Relaxed surfaces of ZnPO5H3 (P1)

Miller indices refer to the conventional cell with roughly a = 5.8 Å, b = 5.0 Å, c = 6.4 Å, alpha = 46.6°, beta = 110.2°, gamma = 126.5°. A slab's termination, or an adsorbate's site, needn't be the most stable one. Unless it was free, the lattice is the bulk crystal's, which may come from another functional.

A (001) slab (18 H, 30 O, 6 P and 6 Zn atoms), relaxed in r2SCAN+rVV10 with the first 22 atoms held:
60
Lattice="4.8908 0 0 -1.7416 9.5133 0 0 0 27.7331" pbc="T T F"
H 3.837 0.716 11.568
H 0.521 5.472 11.568
H 2.719 3.642 11.857
H -0.597 8.399 11.857
O 3.311 1.029 12.343
O -0.006 5.786 12.343
H 2.562 0.417 12.497
H -0.754 5.174 12.497
O 2.829 4.062 12.759
O -0.488 8.818 12.759
O 0.852 2.679 13.356
O 2.426 7.435 13.356
Zn 4.317 1.581 13.957
P 1.987 3.465 13.967
Zn 1 6.338 13.957
P -1.329 8.222 13.967
O 2.922 2.615 14.845
O 1.539 4.677 14.793
O -0.394 7.372 14.845
O 3.114 9.433 14.793
H 0.645 4.726 16.165
H 2.22 9.482 16.165
H 3.796 0.972 7.324
H 2.715 4.053 7.434
H -0.43 7.627 7.419
O -0.094 6.738 7.646
O 3.169 1.572 7.753
H -0.883 6.196 7.82
H 2.359 0.982 7.981
O 2.661 4.724 8.128
O 1.179 0.038 8.193
O 0.661 3.384 8.793
O 2.407 8.15 8.804
Zn 4.127 2.254 9.396
P 1.8 4.18 9.377
Zn 0.922 7.175 9.393
P -1.355 9.015 9.376
O 1.379 5.432 10.138
O 4.714 0.652 10.257
O 2.744 3.343 10.259
O -0.464 8.148 10.322
H 2.826 2.914 16.321
H -0.465 7.646 16.484
O 3.438 0.274 16.952
O 0.127 4.982 16.963
H -0.628 4.376 17.088
H 0.994 9.124 17.125
O 2.892 3.33 17.259
O -0.309 8.019 17.398
O 2.487 6.807 17.883
O 0.849 2.114 18.046
P 2.149 2.702 18.483
Zn 1.043 5.799 18.479
Zn 4.448 0.78 18.604
P -1.239 7.484 18.594
O 3.056 1.908 19.374
O 1.804 4.05 19.362
O -0.433 6.494 19.438
O 3.279 8.699 19.423
H 2.477 4.196 20.042

A (001) slab (9 H, 15 O, 3 P and 3 Zn atoms), relaxed in r2SCAN+rVV10 with the first 10 atoms held:
30
Lattice="4.8908 0 0 1.5746 4.7567 0 0 0 26.4124" pbc="T T F"
H 3.837 0.716 11.568
H 2.719 3.642 11.857
O 3.311 1.029 12.343
H 2.562 0.417 12.497
O 2.829 4.062 12.759
O 5.742 2.679 13.356
Zn 4.317 1.581 13.957
P 1.987 3.465 13.967
O 2.922 2.615 14.845
O 6.43 4.677 14.793
H 3.924 1.331 6.967
H 2.935 4.113 7.306
O 3.326 1.878 7.498
H 2.543 1.314 7.684
O 1.18 0.083 7.928
O 5.667 3.482 8.55
P 1.913 4.253 9.2
Zn 4.293 2.41 9.321
O 4.805 0.718 9.988
O 2.831 3.382 10.044
H 3.989 0.042 16.493
H 2.85 2.988 16.709
O 3.404 0.536 17.09
H 4.213 4.709 17.282
O 2.829 3.598 17.469
O 0.844 2.247 18.096
P 2.006 3.003 18.736
Zn 4.373 1.131 18.842
O 1.6 4.218 19.539
O 2.91 2.1 19.551

A (10-1) slab (12 H, 20 O, 4 P and 4 Zn atoms), relaxed in r2SCAN+rVV10 with the first 14 atoms held:
40
Lattice="5.0105 0 0 -0.8672 6.7895 0 0 0 26.5965" pbc="T T F"
H 4.491 3.434 11.704
O 1.667 5.666 11.963
P 3.047 0.321 12.1
O 1.943 1.346 12.213
O -0.387 3.35 12.68
H 3.808 3.627 13.144
O 4.056 0.355 13.253
Zn 0.453 1.681 13.338
H 1.908 4.696 13.258
O 2.341 4.105 13.942
H 3.822 0.061 14.848
O 0.997 2.293 15.108
P 1.51 3.738 15.244
O 0.406 4.763 15.357
H 4.236 4.479 7.271
O 4.2 3.617 7.698
O 2.414 4.756 9.014
P 3.462 3.675 9.103
H 1.47 0.858 9.279
O 2.859 2.279 9.316
O 0.949 0.048 9.415
H 0.152 0.291 9.962
H 3.341 1.577 10.046
O -0.483 3.934 10.186
Zn 0.978 5.226 10.165
O 3.835 0.688 10.818
O 3.013 6.78 15.836
H 2.982 0.116 16.196
H 1.185 1.333 16.348
O 2.5 3.778 16.428
Zn 3.9 5.115 16.395
O 1.598 0.723 17.052
H 2.222 3.546 17.984
O 4.199 5.793 18.202
P 0.826 0.281 18.387
O -0.047 1.517 18.736
O 2.165 3.205 18.927
Zn 3.155 1.516 18.964
H 1.229 2.959 19.044
O 1.949 0.155 19.411

A (012) slab (24 H, 40 O, 8 P and 8 Zn atoms), relaxed in r2SCAN+rVV10 with the first 26 atoms held:
80
Lattice="7.3163 0 0 -1.475 10.0186 0 0 0 25.4361" pbc="T T F"
H 3.774 2.853 10.885
H -0.622 7.863 10.885
O 4.004 2.393 11.744
O -0.392 7.403 11.744
P 5.378 1.601 11.822
P 0.983 6.611 11.822
Zn 6.328 4.379 12.422
Zn 1.932 9.389 12.422
O 5.075 0.331 12.626
O 6.384 2.442 12.629
O 0.679 5.341 12.626
O 1.988 7.451 12.629
H 2.743 2.938 12.807
H 5.664 7.948 12.807
H 1.682 4.118 13.054
H 4.603 9.127 13.054
O 1.921 0.138 13.317
O 4.842 5.147 13.317
O 2.038 3.264 13.403
O 4.958 8.273 13.403
H -0.116 1.647 13.803
H 2.804 6.656 13.803
P 1.488 0.395 14.741
O 0.114 1.187 14.663
P 4.409 5.404 14.741
O 3.034 6.196 14.663
H 2.134 6.516 6.965
H 4.966 8.945 7.183
H 6.588 1.446 7.298
H 0.849 1.292 7.386
O -0.051 0.797 7.525
O 2.123 2.151 7.597
O 4.516 8.204 7.62
O 1.729 6.049 7.701
H 0.826 6.487 7.89
O -0.673 6.822 7.997
H 0.592 4.335 8.104
P 5.491 7.486 8.67
O 0.491 3.655 8.791
P 1.849 2.764 8.938
Zn 2.849 5.654 9.355
O 4.567 6.492 9.397
O 2.935 3.688 9.51
Zn -0.006 0.486 9.58
O 5.938 8.591 9.675
H 6.571 4.165 9.879
O 1.457 1.71 9.999
H 2.494 9.905 10.003
H 5.457 5.27 10.105
H 2.571 0.519 10.286
O 5.767 1.282 10.384
O 1.433 6.348 10.411
O 1.647 9.722 10.434
O 5.865 4.457 10.491
Zn 2.426 3.157 15.361
Zn 5.347 8.164 15.363
O 2.488 1.232 15.547
O 4.107 4.126 15.53
O -0.288 9.134 15.528
H 5.737 1.562 15.601
O 5.407 6.242 15.55
H 1.336 6.567 15.589
H 5.09 2.942 16.078
H 0.694 7.946 16.072
O 1.023 4.129 16.181
O 3.957 9.155 16.183
O 5.365 2.033 16.364
O 0.968 7.036 16.355
H 3.242 0.319 16.903
H 6.166 5.332 16.906
P 0.565 4.173 17.637
O 6.401 4.722 17.641
P 3.487 9.185 17.635
O 2.001 9.72 17.633
Zn 6.497 1.633 17.939
Zn 2.111 6.637 17.92
O 0.515 2.8 18.308
O 3.443 7.806 18.294
O 5.852 0.036 18.524
O 1.472 5.04 18.511
